Relaxed structures: GaAs/In0.5Al0.5P on AlAs(001)

Each layer is strained to the substrate's lattice, and an alloy is one quasirandom cell.

A superlattice of the two layers (Al12As24Ga24In12P24), relaxed in r2SCAN:
96
Lattice="8.0115 0 0 0 8.0115 0 0 0 33.9132" pbc="T T T"
Ga 4.022 4.021 0.728
Ga 7.997 4.02 0.7
Ga 4.02 7.998 0.702
Ga 7.996 7.997 0.692
As 1.997 4.025 2.106
As 6.016 4.007 2.139
As 2 7.992 2.094
As 6.01 8.01 2.127
Ga 2 2.002 3.496
Ga 6.011 2.001 3.534
Ga 2 6.01 3.531
Ga 6.011 6.011 3.537
As 0.009 2.002 4.931
As 3.997 2.002 4.927
As 0.002 6.01 4.943
As 4.004 6.01 4.94
Ga 0.003 0.003 6.346
Ga 4.003 0.002 6.346
Ga 0.003 4.004 6.346
Ga 4.003 4.004 6.346
As 2.001 0 7.755
As 6.01 0.001 7.752
As 2.002 4.006 7.759
As 6.009 4.004 7.755
Ga 2.001 2 9.165
Ga 6.011 2.001 9.165
Ga 2.001 6.011 9.167
Ga 6.011 6.011 9.167
As 0.001 2.002 10.579
As 4.005 1.994 10.566
As 0.002 6.01 10.584
As 4.004 6.017 10.571
Ga 0.003 0.004 11.997
Ga 4.004 0.003 11.993
Ga 0.003 4.003 11.992
Ga 4.003 4.002 11.957
As 2.005 0.01 13.414
As 6.007 0.003 13.4
As 2.022 3.996 13.385
As 5.99 4.003 13.371
Ga 2.022 2.014 14.834
Ga 5.991 2.015 14.797
Ga 2.022 5.998 14.792
Ga 5.991 5.997 14.787
As 7.993 2.089 16.191
As 8.01 5.921 16.153
As 4.009 6.013 16.229
As 4.028 1.998 16.267
Al 4.021 4.023 17.654
Al 7.993 4.024 17.665
Al 4.024 7.994 17.677
In 7.988 7.994 17.702
P 2.005 4.007 18.918
P 2.119 0.002 19.048
P 6.002 4.101 19.001
P 5.885 7.918 19.132
In 2.046 2.045 20.519
In 5.971 2.041 20.512
In 2.043 5.97 20.518
Al 5.973 5.972 20.484
P 7.896 6.004 21.852
P 0.001 2.001 21.98
P 4.129 5.89 21.973
P 4.011 2.11 22.103
Al 4.041 4.039 23.449
In 7.972 4.042 23.45
In 4.043 7.97 23.447
In 7.97 7.969 23.447
P 2.111 4.122 24.81
P 5.893 4.008 24.927
P 2.002 7.904 24.929
P 6.006 0 25.045
In 2.044 2.042 26.282
Al 5.974 2.038 26.287
Al 2.038 5.974 26.271
Al 5.975 5.976 26.278
P 0 5.885 27.518
P 7.903 2.119 27.636
P 4.009 6.004 27.645
P 4.123 2.005 27.763
Al 4.039 4.04 29.019
Al 7.977 4.042 29.002
Al 4.041 7.976 29.016
In 7.972 7.971 28.971
P 1.998 4.012 30.248
P 2.093 8.01 30.328
P 6.012 4.129 30.379
P 5.915 7.894 30.459
In 2.017 2.026 31.818
In 5.995 2.024 31.821
In 2.017 5.99 31.829
Al 5.994 5.992 31.863
P 0.001 2.005 33.338
P 4.096 5.992 33.294
P 7.923 6.005 33.264
P 4.006 2.018 33.369
